Relaxed point defects in CdMgS2 (I-42d)

Each is one defect in a periodic cell, named by the atoms that it adds and removes. Nearby atoms may have rearranged, and its site needn't be the most stable one. Unless it was free, the lattice is the bulk crystal's, which may come from another functional.

Cl in place of one S atom (Cd12ClMg12S23, atomic moments summing to 0.5 μB), loosely relaxed in r2SCAN+rVV10:
48
Lattice="2.8711 -8.6133 -5.75 2.8711 8.6133 -5.75 8.6133 -2.8711 5.75" pbc="T T T"
Cd 5.516 2.6 -8.896
Cd 5.761 -2.893 -8.612
Mg 8.847 -0.153 -8.53
S 7.194 -1.317 -7.2
S 4.315 -4.413 -7.135
S 4.273 1.293 -7.086
Mg 5.996 -5.597 -5.873
Cd 2.897 -2.818 -5.725
Cd 8.689 -2.791 -5.732
Mg 5.763 -0.005 -5.695
Cd 2.859 2.875 -5.705
Cd 14.132 -2.568 -5.436
Cl 5.067 -7.155 -4.308
S 7.165 -4.218 -4.297
S 10.213 -1.399 -4.285
S 7.148 1.429 -4.314
S 4.415 4.315 -4.31
S 12.773 -4.389 -4.242
S 4.391 -1.408 -4.248
Cd 8.631 -5.735 -2.864
Cd 8.634 -0.018 -2.851
Mg 5.803 2.882 -2.921
Mg 5.682 -2.919 -2.848
Mg 11.496 -2.882 -2.834
Cd 2.797 -0.021 -2.804
Mg 11.462 2.991 -2.775
S 4.134 -4.36 -1.616
S 9.973 -9.885 -1.485
S 4.38 1.516 -1.508
S 7.206 -7.235 -1.4
S 10.037 -4.211 -1.418
S 7.162 -1.558 -1.45
S 10.054 1.524 -1.417
S 7.179 4.239 -1.431
S 1.278 -1.326 -1.239
Cd 5.665 -5.689 -0.079
Mg 2.804 -2.898 -0.119
Mg 8.601 -2.87 0.014
Cd 5.749 -0.018 -0.007
Mg 8.595 2.858 -0.007
Mg 8.664 -8.525 0.055
S 7.238 -4.327 1.403
S 4.23 -1.538 1.352
S 7.249 1.431 1.431
S 9.92 -7.015 1.475
S 9.938 -1.437 1.462
Cd 5.764 -2.894 2.852
Mg 8.611 0.018 2.88

Cl in place of one S atom (Cd24ClMg24S47, charge +1), relaxed in r2SCAN+rVV10:
96
Lattice="-8.6133 -8.6133 -5.75 8.6133 -8.6133 -5.75 5.7422 -5.7422 11.5" pbc="T T T"
Cl 1.54 -15.79 -10.062
Cd -0.205 -14.163 -8.424
S 1.415 -18.554 -7.2
S -4.294 -12.839 -7.198
S 1.459 -12.819 -7.168
Cd -2.833 -8.625 -5.755
Cd 2.876 -14.37 -5.706
Mg 0.003 -11.463 -5.721
Mg 5.718 -11.507 -5.742
Cd 2.858 -8.607 -5.745
S 4.384 -18.651 -4.319
S 1.328 -15.783 -4.305
S -1.35 -12.925 -4.327
S 4.39 -12.923 -4.294
S 7.073 -10.066 -4.284
S -4.41 -10.037 -4.333
S 1.351 -10.042 -4.3
S -1.336 -7.182 -4.313
S 4.391 -7.176 -4.31
Cd 2.859 -17.223 -2.875
Mg -0.019 -14.352 -2.864
Mg 5.742 -14.361 -2.87
Cd -2.873 -11.484 -2.88
Cd 2.864 -11.483 -2.857
Cd 8.624 -11.529 -2.864
Mg 0.002 -8.612 -2.866
Mg 5.704 -8.616 -2.872
Cd -2.834 -5.738 -2.874
Cd 2.858 -5.745 -2.872
Mg -5.689 -8.664 -2.825
S 4.293 -21.418 -1.453
S -1.456 -15.701 -1.438
S 4.296 -15.7 -1.442
S 1.424 -13.01 -1.44
S 7.166 -13.011 -1.432
S -1.45 -9.954 -1.445
S 4.304 -9.961 -1.424
S 1.436 -7.269 -1.434
S 7.166 -7.294 -1.427
S -4.313 -7.25 -1.446
S -1.427 -4.196 -1.427
Cd 5.756 -17.185 -0.017
Mg 8.607 -14.352 -0.002
Mg 2.865 -14.347 -0.009
Cd -0.01 -11.481 -0.011
Cd 5.727 -11.495 0.015
Cd 11.48 -11.482 -0.004
Mg -2.872 -8.61 -0.002
Mg 2.855 -8.623 0.007
Mg 8.61 -8.623 0.032
Cd 0.001 -5.751 -0.001
Cd 5.708 -5.752 0.031
Mg 2.881 -2.899 -0.002
S 4.202 -18.643 1.405
S 1.521 -15.79 1.419
S 7.27 -15.786 1.443
S -1.538 -12.922 1.427
S 4.202 -12.931 1.447
S 9.94 -12.899 1.428
S 1.513 -10.063 1.442
S 7.252 -10.052 1.44
S -1.533 -7.176 1.437
S 4.201 -7.191 1.443
S 1.531 -4.316 1.433
Cd 0.009 -14.339 2.832
Cd 11.448 -14.347 2.84
Mg -2.87 -11.475 2.843
Mg 2.849 -17.206 2.863
Mg 8.621 -17.198 2.877
Cd 5.737 -14.352 2.878
Mg 2.867 -11.487 2.876
Mg 8.595 -11.481 2.879
Cd -0.005 -8.616 2.866
Cd 5.729 -8.62 2.883
Mg 2.863 -5.755 2.882
S 4.315 -15.903 4.302
S 10.059 -15.87 4.323
S 1.432 -12.852 4.324
S 7.173 -12.835 4.313
S -1.451 -10.156 4.324
S 4.294 -10.146 4.322
S 10.043 -10.14 4.307
S 1.42 -7.096 4.319
S 4.294 -4.387 4.301
Mg 5.743 -11.486 5.745
Mg 11.448 -11.487 5.748
Mg 0.057 -11.436 5.701
Cd 2.87 -8.612 5.749
Cd 8.601 -8.609 5.733
Mg 5.726 -5.738 5.739
S 1.333 -10.059 7.209
S 7.096 -10.055 7.174
S 4.394 -7.173 7.2
Mg 5.748 -8.634 8.596
S 7.205 -7.276 10.043
Cd 5.542 -5.932 11.3

Cl in place of one S atom (Cd24ClMg24S47, charge -1), relaxed in r2SCAN+rVV10:
96
Lattice="-8.6133 -8.6133 -5.75 8.6133 -8.6133 -5.75 5.7422 -5.7422 11.5" pbc="T T T"
Cd -0.189 -16.756 -11.038
Cd -0.2 -14.801 -9.12
S 1.289 -13.047 -7.471
S 1.453 -18.533 -7.24
S -4.364 -12.733 -7.175
Cd 2.758 -14.361 -5.893
Mg 0.054 -11.607 -5.917
Cd -2.921 -14.276 -5.775
Mg 5.685 -11.528 -5.784
Mg -5.795 -11.361 -5.734
Cd 2.878 -8.618 -5.746
S -1.262 -12.956 -4.363
S 4.314 -12.985 -4.392
S 1.316 -10.12 -4.405
S 4.416 -18.65 -4.322
S 1.354 -15.815 -4.347
S -4.233 -10.162 -4.308
S 6.953 -10.127 -4.309
Cl -5.945 -7.157 -4.313
S -1.309 -7.156 -4.333
S 4.391 -7.149 -4.326
Cd 2.885 -17.223 -2.882
Mg 0.041 -14.382 -2.897
Mg 5.709 -14.34 -2.92
Cd -2.715 -11.567 -2.855
Cd 2.868 -11.506 -2.931
Cd 8.596 -11.436 -2.943
Mg 0.035 -8.636 -2.937
Mg 5.724 -8.613 -2.874
Cd -2.852 -5.723 -2.907
Cd 2.894 -5.684 -2.887
Mg -5.404 -8.776 -2.713
S 4.194 -21.409 -1.535
S -1.438 -15.658 -1.456
S 4.306 -15.688 -1.451
S 7.182 -13.012 -1.498
S 4.24 -9.958 -1.464
S 1.441 -7.252 -1.49
S 1.454 -13.023 -1.448
S -1.358 -9.957 -1.429
S 7.066 -7.273 -1.365
S -1.412 -4.192 -1.446
S -4.153 -7.246 -1.332
Mg 2.837 -20.052 -0.054
Cd 5.747 -11.469 -0.095
Cd -0.006 -17.166 0.022
Cd 5.702 -17.236 0.038
Mg 2.866 -14.363 0.011
Mg -2.83 -14.29 0.008
Mg 8.583 -14.347 -0.028
Cd 0.081 -11.48 0.019
Cd 11.455 -11.469 0.013
Mg 2.863 -8.566 -0.022
Mg 8.587 -8.588 -0.043
Cd 0.014 -5.73 -0.026
Mg -2.762 -8.63 0.065
S 4.072 -18.554 1.403
S 7.26 -15.786 1.423
S -1.494 -12.861 1.448
S 4.274 -12.927 1.378
S 9.917 -12.914 1.409
S 7.263 -10.058 1.385
S 1.561 -10.002 1.45
S 4.187 -7.127 1.429
S 1.533 -4.273 1.414
S 1.45 -15.695 1.483
S -1.462 -7.152 1.478
Mg 8.552 -17.296 2.84
Mg 2.994 -11.437 2.789
Cd 5.781 -8.555 2.796
Mg 2.817 -17.152 2.877
Cd 11.433 -14.393 2.853
Cd 5.753 -14.346 2.886
Mg -2.891 -11.487 2.894
Mg 8.585 -11.472 2.861
Cd 0.023 -8.598 2.923
Mg 2.879 -5.68 2.867
Cd -0.091 -14.32 2.993
S 1.586 -12.804 4.188
S 4.323 -15.882 4.298
S 9.979 -15.926 4.279
S 7.176 -12.803 4.335
S -1.421 -10.15 4.348
S 4.38 -10.09 4.277
S 9.987 -10.087 4.288
S 1.472 -7.041 4.314
S 4.326 -4.361 4.322
S -1.566 -15.62 4.571
Mg 0.328 -11.286 5.583
Cd 2.9 -14.337 5.737
Cd 3.036 -8.482 5.709
Mg 5.78 -11.41 5.78
S 1.505 -9.885 7.154
S 4.493 -7.105 7.228
S 7.072 -9.939 7.257
Mg 5.807 -8.466 8.781

Cl in place of one S atom (Cd12ClMg12S23, atomic moments summing to 0.5 μB), relaxed in HSE06:
48
Lattice="2.8711 -8.6133 -5.75 2.8711 8.6133 -5.75 8.6133 -2.8711 5.75" pbc="T T T"
Cd 5.508 2.639 -8.848
Cd 5.769 -2.884 -8.613
Mg 8.845 -0.15 -8.538
S 7.204 -1.319 -7.197
S 4.326 -4.403 -7.139
S 4.269 1.285 -7.093
Mg 5.995 -5.6 -5.87
Cd 2.898 -2.826 -5.723
Cd 8.691 -2.797 -5.735
Mg 5.763 -0.011 -5.699
Cd 2.856 2.868 -5.71
Cd 14.121 -2.609 -5.486
Cl 5.02 -7.157 -4.313
S 7.167 -4.218 -4.299
S 4.381 -1.404 -4.251
S 10.204 -1.396 -4.28
S 7.139 1.428 -4.318
S 4.407 4.306 -4.313
S 12.776 -4.378 -4.239
Cd 8.633 -5.734 -2.867
Mg 5.687 -2.909 -2.858
Mg 5.804 2.882 -2.921
Mg 11.48 -2.888 -2.831
Cd 2.799 -0.007 -2.806
Cd 8.63 -0.009 -2.848
Mg 11.455 2.981 -2.784
S 4.162 -4.332 -1.587
S 9.973 -9.874 -1.478
S 7.166 -1.556 -1.453
S 4.383 1.52 -1.506
S 7.207 -7.237 -1.405
S 10.038 -4.217 -1.41
S 10.053 1.527 -1.411
S 7.187 4.235 -1.434
S 1.304 -1.357 -1.272
Cd 5.67 -5.697 -0.074
Mg 2.809 -2.897 -0.101
Mg 8.6 -2.869 0.011
Cd 5.753 -0.018 -0.011
Mg 8.594 2.86 0.001
Mg 8.65 -8.521 0.057
S 7.239 -4.324 1.403
S 4.242 -1.534 1.358
S 7.251 1.427 1.435
S 9.923 -7.029 1.477
S 9.933 -1.435 1.461
Cd 5.772 -2.894 2.858
Mg 8.617 0.023 2.884

Cl in place of one S atom (Cd12ClMg12S23, charge -1), relaxed in HSE06:
48
Lattice="2.8711 -8.6133 -5.75 2.8711 8.6133 -5.75 8.6133 -2.8711 5.75" pbc="T T T"
Cd 5.513 2.407 -9.06
Cd 5.738 -2.856 -8.645
S 7.201 -1.312 -7.209
S 4.312 -4.391 -7.145
S 4.237 1.297 -7.038
Mg 6.046 -5.542 -5.909
Cd 8.733 -2.748 -5.751
Cd 2.867 -2.836 -5.693
Mg 5.742 -0.009 -5.701
Cd 14.111 -2.418 -5.286
S 12.718 -4.427 -4.27
S 7.21 -4.144 -4.316
S 10.233 -1.396 -4.256
S 7.148 1.419 -4.33
S 4.391 4.319 -4.326
Cl 5.464 -7.055 -4.219
S 4.373 -1.404 -4.239
Mg 5.798 2.886 -2.965
Cd 8.579 -5.741 -2.858
Mg 5.671 -2.925 -2.851
Cd 8.631 -0.02 -2.855
Mg 6.047 -8.791 -2.752
Mg 11.52 -2.905 -2.816
Cd 2.756 -0.027 -2.793
Mg 11.447 3.018 -2.749
S 4.147 -4.377 -1.629
S 4.378 1.53 -1.559
S 9.923 -9.906 -1.534
S 7.161 4.232 -1.459
S 10.027 -4.225 -1.415
S 7.149 -1.549 -1.448
S 10.025 1.528 -1.41
S 7.267 -7.274 -1.317
S 1.267 -1.318 -1.225
Mg 2.786 -2.922 -0.17
Cd 5.664 -5.703 -0.116
Mg 8.59 -2.873 0.007
Cd 5.692 -0.02 -0.018
Mg 8.541 2.838 -0.007
Mg 8.758 -8.542 0.12
Cd 11.441 -0.004 0.051
S 4.208 -1.579 1.324
S 7.231 -4.339 1.388
S 7.193 1.416 1.429
S 9.9 -1.432 1.473
S 9.932 -6.987 1.558
Cd 5.758 -2.909 2.817
Mg 8.57 0.021 2.895
